BaSnV2O8 (P-3m1)

BaSnV2O8 was modelled from BaHfV2O8 (P-3m1; itself a constructed crystal) by replacing Hf by Sn.

How was it computed?
HSE06: hybrid DFT (our DFT code), gave the structure
r2SCAN: meta-GGA DFT (our DFT code), relaxed for itself
HISS+SOC: hybrid DFT (our DFT code), relaxed for itself

Computing times, on virtual CPUs of a shared AMD EPYC server
Method | k-points | One run
HSE06 (our DFT code) | 5×5×4 | 52 s on 2 CPUs
r2SCAN (our DFT code) | 5×5×4 | 23 s on 1 CPU
r2SCAN+rVV10 (our DFT code) | 5×5×4 | 45 s on 2 CPUs
HISS+SOC (our DFT code) | 3×3×2 | 3.6 min on 2 CPUs
HSE06+BSE (VASP) | 5×5×3 | not given
One run is the wall time to compute the 12-atom cell from scratch, at fixed geometry with those k-points, plus any analysis of its bands, orbitals and charges, which differs between methods. Semilocal runs correct the energies, forces and stresses of HISS+SOC (our DFT code) for a coarse k-mesh, and a single run's time leaves them out. The time of a method with +BSE in its name includes its semilocal bands and screening, but not the run whose gap it borrows.

HISS is a doubly range-separated hybrid on PBE, with exact exchange only at middle range.

Where are the atoms?
The crystal is trigonal (P-3m1). Its primitive cell in POSCAR format:
BaSnV2O8
1.0
2.7861 0 4.8258
-5.5723 0 0
0 -7.3022 0
O V Ba Sn
8 2 1 1
Direct
0.3333 0.6667 0.0337
0.6667 0.3333 0.9663
0.1632 0.8368 0.3245
0.8368 0.1632 0.6755
0.1632 0.3264 0.3245
0.8368 0.6736 0.6755
0.6736 0.8368 0.3245
0.3264 0.1632 0.6755
0.3333 0.6667 0.256
0.6667 0.3333 0.744
0 0 0
0 0 0.5

What does the calculation predict?
Property | HSE06 | r2SCAN | HISS+SOC
Band gap (eV) | 4.97 | 3.71 | 5.88
Formation energy (eV/atom) | −2.469 | −2.595 | n/a
Volume per atom (Å³) | 16.36 | 16.37 | 16.11
Bulk modulus (GPa) | n/a | n/a | 77
Harmonic-mean electron mass (m_e) | n/a | n/a | 2.367

In HSE06 the gap is indirect. BEEF-vdW in the program VASP disagrees on the harmonic-mean electron mass, giving 2.998 m_e. Excitons were added by the Bethe-Salpeter equation (HSE06+BSE, in VASP), on PBEsol bands moved rigidly to the gap of HSE06. In tests, such excitons' binding energies lay up to 35% above those of published calculations. The ions are held still. In a polar crystal their screening weakens the real binding, at times severalfold if it is well under 1 eV. The equation's k-mesh and limited bands can put its refractive index 5% off, or 10% near the absorption edge. HSE06's gap is often 1 to 3 eV too narrow in a wide-gap crystal, and about 1 eV in a thin film, which puts the excitons too low by as much, and an index up to 15% too high. In HSE06+BSE, the lowest direct exciton's binding energy is 1.77 eV, the lowest bright exciton's energy is 3.84 eV and the mean refractive index at 589 nm is 1.93. The binding energy counts from the smallest direct gap, and that exciton is dark or weak.

What is known of its stability?
At 0 K, HSE06 finds a vibration that is very soft or unstable, though HISS+SOC finds no imaginary vibration at the zone centre.